Relaxed structures from a DFT study of these cases, among others:
- a parallel bilayer of PtS2 on H-MoTe2 in AbA BcA stacking; sites lettered from the bottom, anions in capitals, strained to a common lattice
- a parallel bilayer of PtS2 on H-MoTe2 in AbA CaB stacking; sites lettered from the bottom, anions in capitals, strained to a common lattice
- a parallel bilayer of PtS2 on H-MoTe2 midway between AbA BcA and AbA CaB stacking; sites lettered from the bottom, anions in capitals, strained to a common lattice
- a parallel bilayer of PtS2 on H-MoTe2 in AbA AbC stacking; sites lettered from the bottom, anions in capitals, strained to a common lattice
- a parallel bilayer of PtS2 on H-MoTe2 sliding from AbA BcA to AbA CaB stacking; sites lettered from the bottom, anions in capitals, strained to a common lattice
- a parallel bilayer of PtS2 on H-MoTe2 with its upper layer shifted 1/6 of the cell's long diagonal from AbA AbC stacking; sites lettered from the bottom, anions in capitals, strained to a common lattice
- a parallel bilayer of PtS2 on H-MoTe2 with its upper layer shifted 5/12 of the cell's long diagonal from AbA AbC stacking; sites lettered from the bottom, anions in capitals, strained to a common lattice
- a parallel bilayer of PtS2 on H-MoTe2 with its upper layer shifted 7/12 of the cell's long diagonal from AbA AbC stacking; sites lettered from the bottom, anions in capitals, strained to a common lattice

They can include metastable forms, forms that only their symmetry keeps from distorting, and reference structures, such as a clean host or a free molecule. Many lattices were held, and may come from another functional.

A free-standing sheet (1 Pt and 2 S atoms), relaxed in r2SCAN+rVV10:
3
Lattice="3.0584 -1.7658 0 3.0584 1.7658 0 0 0 17" pbc="T T F"
S 0 0 7.255
Pt 2.039 0 8.5
S 4.078 0 9.745

A free-standing sheet (1 Mo, 1 Pt, 2 S and 2 Te atoms), relaxed in r2SCAN+rVV10:
6
Lattice="3.0584 -1.7658 0 3.0584 1.7658 0 0 0 24" pbc="T T F"
Te 0 0 6.966
Mo 2.039 0 8.766
Te 0 0 10.567
S 0 0 14.542
Pt 2.039 0 15.788
S 4.078 0 17.033

A free-standing sheet (1 Mo, 1 Pt, 2 S and 2 Te atoms), relaxed in r2SCAN+rVV10 with the layers' lateral shift held:
6
Lattice="3.0584 -1.7658 0 3.0584 1.7658 0 0 0 24" pbc="T T F"
Te 0.004 0 7.124
Mo 2.039 0 8.923
Te 6.112 0 10.724
S 1.023 0 14.385
Pt 3.056 0 15.63
S 5.096 0 16.876

A free-standing sheet (1 Mo, 1 Pt, 2 S and 2 Te atoms), relaxed in r2SCAN+rVV10:
6
Lattice="3.0584 -1.7658 0 3.0584 1.7658 0 0 0 24" pbc="T T F"
Te 0 0 7.38
Mo 2.039 0 9.179
Te 0 0 10.979
S 2.039 0 14.131
Pt 4.078 0 15.372
S 0 0 16.622

A free-standing sheet (1 Mo, 1 Pt, 2 S and 2 Te atoms), relaxed in r2SCAN+rVV10 with the layers' lateral shift held:
6
Lattice="3.0584 -1.7658 0 3.0584 1.7658 0 0 0 24" pbc="T T F"
Te 6.114 0 7.331
Mo 2.039 0 9.13
Te 0.003 0 10.93
S 2.546 0 14.179
Pt 4.59 0 15.421
S 0.51 0 16.67

A free-standing sheet (1 Mo, 1 Pt, 2 S and 2 Te atoms), relaxed in r2SCAN+rVV10 with the layers' lateral shift held:
6
Lattice="3.0584 -1.7658 0 3.0584 1.7658 0 0 0 24" pbc="T T F"
Te 6.116 0 7.275
Mo 2.039 0 9.074
Te 0.001 0 10.875
S 3.057 0 14.234
Pt 5.099 0 15.478
S 1.019 0 16.726

A free-standing sheet (1 Mo, 1 Pt, 2 S and 2 Te atoms), relaxed in r2SCAN+rVV10 with the layers' lateral shift held:
6
Lattice="3.0584 -1.7658 0 3.0584 1.7658 0 0 0 24" pbc="T T F"
Te 0.001 0 7.288
Mo 2.039 0 9.088
Te 6.115 0 10.888
S 3.569 0 14.22
Pt 5.608 0 15.466
S 1.528 0 16.713

A free-standing sheet (1 Mo, 1 Pt, 2 S and 2 Te atoms), relaxed in r2SCAN+rVV10:
6
Lattice="3.0584 -1.7658 0 3.0584 1.7658 0 0 0 24" pbc="T T F"
Te 0 0 7.318
Mo 2.039 0 9.118
Te 0 0 10.918
S 4.078 0 14.189
Pt 0 0 15.436
S 2.039 0 16.683

A free-standing sheet (1 Mo, 1 Pt, 2 S and 2 Te atoms), relaxed in r2SCAN+rVV10 with the layers' lateral shift held:
6
Lattice="3.0584 -1.7658 0 3.0584 1.7658 0 0 0 24" pbc="T T F"
Te 6.113 0 7.116
Mo 2.038 0 8.916
Te 0.005 0 10.717
S 5.095 0 14.392
Pt 1.021 0 15.637
S 3.06 0 16.884

A free-standing sheet (1 Pt and 2 S atoms), relaxed in rev-vdW-DF2:
3
Lattice="3.0929 -1.7733 0 3.0929 1.7733 0 0 0 17" pbc="T T F"
S 0.004 0 7.258
Pt 2.062 0 8.5
S 4.119 0 9.742

A free-standing sheet (1 Mo and 2 Te atoms), relaxed in rev-vdW-DF2:
3
Lattice="3.0612 -1.7674 0 3.0612 1.7674 0 0 0 18" pbc="T T F"
Te 0 0 7.189
Mo 2.041 0 9
Te 0 0 10.811

A free-standing sheet (1 Pt and 2 S atoms), relaxed in rev-vdW-DF2:
3
Lattice="3.0612 -1.7674 0 3.0612 1.7674 0 0 0 17" pbc="T T F"
S 0 0 7.244
Pt 2.041 0 8.5
S 4.082 0 9.756

A free-standing sheet (1 Mo, 1 Pt, 2 S and 2 Te atoms), relaxed in rev-vdW-DF2:
6
Lattice="3.0612 -1.7674 0 3.0612 1.7674 0 0 0 24" pbc="T T F"
Te 0 0 6.99
Mo 2.041 0 8.801
Te 0 0 10.615
S 0 0 14.496
Pt 2.041 0 15.753
S 4.082 0 17.01

A free-standing sheet (1 Mo, 1 Pt, 2 S and 2 Te atoms), relaxed in rev-vdW-DF2 with the layers' lateral shift held:
6
Lattice="3.0612 -1.7674 0 3.0612 1.7674 0 0 0 24" pbc="T T F"
Te 0.005 0 7.151
Mo 2.041 0 8.962
Te 6.117 0 10.776
S 1.024 0 14.336
Pt 3.059 0 15.592
S 5.101 0 16.849

A free-standing sheet (1 Mo, 1 Pt, 2 S and 2 Te atoms), relaxed in rev-vdW-DF2:
6
Lattice="3.0612 -1.7674 0 3.0612 1.7674 0 0 0 24" pbc="T T F"
Te 0 0 7.432
Mo 2.041 0 9.241
Te 0 0 11.055
S 2.041 0 14.058
Pt 4.082 0 15.309
S 0 0 16.572

A free-standing sheet (1 Mo, 1 Pt, 2 S and 2 Te atoms), relaxed in rev-vdW-DF2 with the layers' lateral shift held:
6
Lattice="3.0612 -1.7674 0 3.0612 1.7674 0 0 0 24" pbc="T T F"
Te 6.119 0 7.374
Mo 2.041 0 9.185
Te 0.004 0 10.998
S 2.548 0 14.115
Pt 4.595 0 15.367
S 0.51 0 16.628

A free-standing sheet (1 Mo, 1 Pt, 2 S and 2 Te atoms), relaxed in rev-vdW-DF2 with the layers' lateral shift held:
6
Lattice="3.0612 -1.7674 0 3.0612 1.7674 0 0 0 24" pbc="T T F"
Te 6.121 0 7.316
Mo 2.041 0 9.127
Te 0.001 0 10.939
S 3.06 0 14.172
Pt 5.104 0 15.427
S 1.019 0 16.686

A free-standing sheet (1 Mo, 1 Pt, 2 S and 2 Te atoms), relaxed in rev-vdW-DF2 with the layers' lateral shift held:
6
Lattice="3.0612 -1.7674 0 3.0612 1.7674 0 0 0 24" pbc="T T F"
Te 0.001 0 7.326
Mo 2.041 0 9.138
Te 6.121 0 10.95
S 3.572 0 14.16
Pt 5.613 0 15.417
S 1.529 0 16.676

A free-standing sheet (1 Mo, 1 Pt, 2 S and 2 Te atoms), relaxed in rev-vdW-DF2:
6
Lattice="3.0612 -1.7674 0 3.0612 1.7674 0 0 0 24" pbc="T T F"
Te 0 0 7.356
Mo 2.041 0 9.168
Te 0 0 10.98
S 4.082 0 14.129
Pt 0 0 15.388
S 2.041 0 16.646

A free-standing sheet (1 Mo, 1 Pt, 2 S and 2 Te atoms), relaxed in rev-vdW-DF2 with the layers' lateral shift held:
6
Lattice="3.0612 -1.7674 0 3.0612 1.7674 0 0 0 24" pbc="T T F"
Te 6.118 0 7.14
Mo 2.04 0 8.951
Te 0.005 0 10.764
S 5.099 0 14.347
Pt 1.022 0 15.604
S 3.063 0 16.861

A free-standing sheet (1 Pt and 2 S atoms), relaxed in optB86b-vdW:
3
Lattice="3.0906 -1.7719 0 3.0906 1.7719 0 0 0 17" pbc="T T F"
S 0.004 0 7.257
Pt 2.06 0 8.5
S 4.116 0 9.743

A free-standing sheet (1 Mo and 2 Te atoms), relaxed in optB86b-vdW:
3
Lattice="3.0581 -1.7656 0 3.0581 1.7656 0 0 0 18" pbc="T T F"
Te 0 0 7.188
Mo 2.039 0 9
Te 0 0 10.812

A free-standing sheet (1 Pt and 2 S atoms), relaxed in optB86b-vdW:
3
Lattice="3.0581 -1.7656 0 3.0581 1.7656 0 0 0 17" pbc="T T F"
S 0 0 7.243
Pt 2.039 0 8.5
S 4.078 0 9.757

A free-standing sheet (1 Mo, 1 Pt, 2 S and 2 Te atoms), relaxed in optB86b-vdW:
6
Lattice="3.0581 -1.7656 0 3.0581 1.7656 0 0 0 24" pbc="T T F"
Te 0 0 6.989
Mo 2.039 0 8.8
Te 0 0 10.614
S 0 0 14.495
Pt 2.039 0 15.754
S 4.078 0 17.012

A free-standing sheet (1 Mo, 1 Pt, 2 S and 2 Te atoms), relaxed in optB86b-vdW with the layers' lateral shift held:
6
Lattice="3.0581 -1.7656 0 3.0581 1.7656 0 0 0 24" pbc="T T F"
Te 0.005 0 7.146
Mo 2.039 0 8.958
Te 6.111 0 10.772
S 1.023 0 14.338
Pt 3.056 0 15.595
S 5.096 0 16.855

A free-standing sheet (1 Mo, 1 Pt, 2 S and 2 Te atoms), relaxed in optB86b-vdW:
6
Lattice="3.0581 -1.7656 0 3.0581 1.7656 0 0 0 24" pbc="T T F"
Te 0 0 7.424
Mo 2.039 0 9.235
Te 0 0 11.048
S 2.039 0 14.062
Pt 4.078 0 15.315
S 0 0 16.579

A free-standing sheet (1 Mo, 1 Pt, 2 S and 2 Te atoms), relaxed in optB86b-vdW with the layers' lateral shift held:
6
Lattice="3.0581 -1.7656 0 3.0581 1.7656 0 0 0 24" pbc="T T F"
Te 6.113 0 7.367
Mo 2.039 0 9.178
Te 0.004 0 10.991
S 2.546 0 14.119
Pt 4.59 0 15.373
S 0.51 0 16.636

A free-standing sheet (1 Mo, 1 Pt, 2 S and 2 Te atoms), relaxed in optB86b-vdW with the layers' lateral shift held:
6
Lattice="3.0581 -1.7656 0 3.0581 1.7656 0 0 0 24" pbc="T T F"
Te 6.115 0 7.309
Mo 2.039 0 9.12
Te 0.001 0 10.933
S 3.057 0 14.176
Pt 5.099 0 15.433
S 1.018 0 16.693

A free-standing sheet (1 Mo, 1 Pt, 2 S and 2 Te atoms), relaxed in optB86b-vdW with the layers' lateral shift held:
6
Lattice="3.0581 -1.7656 0 3.0581 1.7656 0 0 0 24" pbc="T T F"
Te 0.001 0 7.32
Mo 2.039 0 9.132
Te 6.115 0 10.945
S 3.569 0 14.163
Pt 5.607 0 15.422
S 1.527 0 16.682

A free-standing sheet (1 Mo, 1 Pt, 2 S and 2 Te atoms), relaxed in optB86b-vdW:
6
Lattice="3.0581 -1.7656 0 3.0581 1.7656 0 0 0 24" pbc="T T F"
Te 0 0 7.35
Mo 2.039 0 9.162
Te 0 0 10.975
S 4.078 0 14.132
Pt 0 0 15.392
S 2.039 0 16.652

A free-standing sheet (1 Mo, 1 Pt, 2 S and 2 Te atoms), relaxed in optB86b-vdW with the layers' lateral shift held:
6
Lattice="3.0581 -1.7656 0 3.0581 1.7656 0 0 0 24" pbc="T T F"
Te 6.112 0 7.135
Mo 2.038 0 8.947
Te 0.005 0 10.761
S 5.094 0 14.348
Pt 1.021 0 15.607
S 3.06 0 16.866

A free-standing sheet (1 Pt and 2 S atoms), relaxed in LDA:
3
Lattice="3.0685 -1.7593 0 3.0685 1.7593 0 0 0 17" pbc="T T F"
S 0.005 0 7.292
Pt 2.046 0 8.5
S 4.087 0 9.708

A free-standing sheet (1 Mo and 2 Te atoms), relaxed in LDA:
3
Lattice="3.0237 -1.7457 0 3.0237 1.7457 0 0 0 18" pbc="T T F"
Te 0 0 7.21
Mo 2.016 0 9
Te 0 0 10.79

A free-standing sheet (1 Pt and 2 S atoms), relaxed in LDA:
3
Lattice="3.0237 -1.7457 0 3.0237 1.7457 0 0 0 17" pbc="T T F"
S 0 0 7.268
Pt 2.016 0 8.5
S 4.032 0 9.732

A free-standing sheet (1 Mo, 1 Pt, 2 S and 2 Te atoms), relaxed in LDA:
6
Lattice="3.0237 -1.7457 0 3.0237 1.7457 0 0 0 24" pbc="T T F"
Te 0 0 7.036
Mo 2.016 0 8.825
Te 0 0 10.618
S 0 0 14.499
Pt 2.016 0 15.732
S 4.032 0 16.965

A free-standing sheet (1 Mo, 1 Pt, 2 S and 2 Te atoms), relaxed in LDA with the layers' lateral shift held:
6
Lattice="3.0237 -1.7457 0 3.0237 1.7457 0 0 0 24" pbc="T T F"
Te 0.004 0 7.218
Mo 2.016 0 9.007
Te 6.043 0 10.8
S 1.011 0 14.317
Pt 3.021 0 15.55
S 5.039 0 16.784

A free-standing sheet (1 Mo, 1 Pt, 2 S and 2 Te atoms), relaxed in LDA:
6
Lattice="3.0237 -1.7457 0 3.0237 1.7457 0 0 0 24" pbc="T T F"
Te 0 0 7.557
Mo 2.016 0 9.345
Te 0 0 11.139
S 2.016 0 13.979
Pt 4.032 0 15.207
S 0 0 16.448

A free-standing sheet (1 Mo, 1 Pt, 2 S and 2 Te atoms), relaxed in LDA with the layers' lateral shift held:
6
Lattice="3.0237 -1.7457 0 3.0237 1.7457 0 0 0 24" pbc="T T F"
Te 6.043 0 7.491
Mo 2.016 0 9.28
Te 0.005 0 11.073
S 2.516 0 14.044
Pt 4.539 0 15.274
S 0.504 0 16.513

A free-standing sheet (1 Mo, 1 Pt, 2 S and 2 Te atoms), relaxed in LDA with the layers' lateral shift held:
6
Lattice="3.0237 -1.7457 0 3.0237 1.7457 0 0 0 24" pbc="T T F"
Te 6.046 0 7.416
Mo 2.016 0 9.206
Te 0.001 0 10.998
S 3.023 0 14.117
Pt 5.042 0 15.351
S 1.006 0 16.587

A free-standing sheet (1 Mo, 1 Pt, 2 S and 2 Te atoms), relaxed in LDA with the layers' lateral shift held:
6
Lattice="3.0237 -1.7457 0 3.0237 1.7457 0 0 0 24" pbc="T T F"
Te 0.001 0 7.426
Mo 2.016 0 9.216
Te 6.046 0 11.008
S 3.529 0 14.106
Pt 5.544 0 15.342
S 1.51 0 16.577

A free-standing sheet (1 Mo, 1 Pt, 2 S and 2 Te atoms), relaxed in LDA:
6
Lattice="3.0237 -1.7457 0 3.0237 1.7457 0 0 0 24" pbc="T T F"
Te 0 0 7.461
Mo 2.016 0 9.251
Te 0 0 11.042
S 4.032 0 14.07
Pt 0 0 15.308
S 2.016 0 16.543

A free-standing sheet (1 Mo, 1 Pt, 2 S and 2 Te atoms), relaxed in LDA with the layers' lateral shift held:
6
Lattice="3.0237 -1.7457 0 3.0237 1.7457 0 0 0 24" pbc="T T F"
Te 6.044 0 7.203
Mo 2.015 0 8.993
Te 0.004 0 10.785
S 5.037 0 14.331
Pt 1.009 0 15.565
S 3.025 0 16.798

A free-standing sheet (1 Mo, 1 Pt, 2 S and 2 Te atoms), relaxed in r2SCAN+rVV10 with the layers' lateral shift held:
6
Lattice="3.0584 -1.7658 0 3.0584 1.7658 0 0 0 24" pbc="T T F"
Te 3.058 1.761 7.205
Mo 2.039 -0.001 9.004
Te 3.059 -1.76 10.805
S 3.058 0.438 14.303
Pt 5.099 0.443 15.548
S 1.019 0.443 16.795
